Relaxed surfaces of ZnPtO3 (R-3)

Miller indices refer to the conventional cell with roughly a = 5.2 Å, c = 13.9 Å. A slab's termination, or an adsorbate's site, needn't be the most stable one. Unless it was free, the lattice is the bulk crystal's, which may come from another functional.

A (0001) slab (18 O, 6 Pt and 6 Zn atoms), relaxed in r2SCAN:
30
Lattice="5.2273 0 0 -2.6137 4.527 0 0 0 26.9574" pbc="T T F"
Zn 0 0 7.686
O 1.885 0.037 7.768
O 4.253 1.614 7.768
O 1.703 2.876 7.768
Pt 0 3.018 8.818
Pt 2.614 1.509 8.922
O 0.87 1.623 9.983
O -1.643 2.962 9.983
O 0.773 4.469 9.983
Zn 0 0 10.727
Zn 0 3.018 11.675
O 1.6 0.052 12.368
O 4.382 1.359 12.368
O 1.859 3.115 12.368
Pt 2.614 1.509 13.367
Pt 0 0 13.59
O 3.459 0.15 14.59
O 1.014 1.457 14.59
O 3.368 2.921 14.59
Zn 0 3.018 15.283
Zn 2.614 1.509 16.231
O -0.773 1.567 16.974
O 1.643 3.074 16.974
O -0.87 4.413 16.974
Pt 0 0 18.035
Pt 0 3.018 18.139
O 0.729 1.472 19.189
O -1.703 3.16 19.189
O 0.974 4.422 19.189
Zn 2.614 1.509 19.272
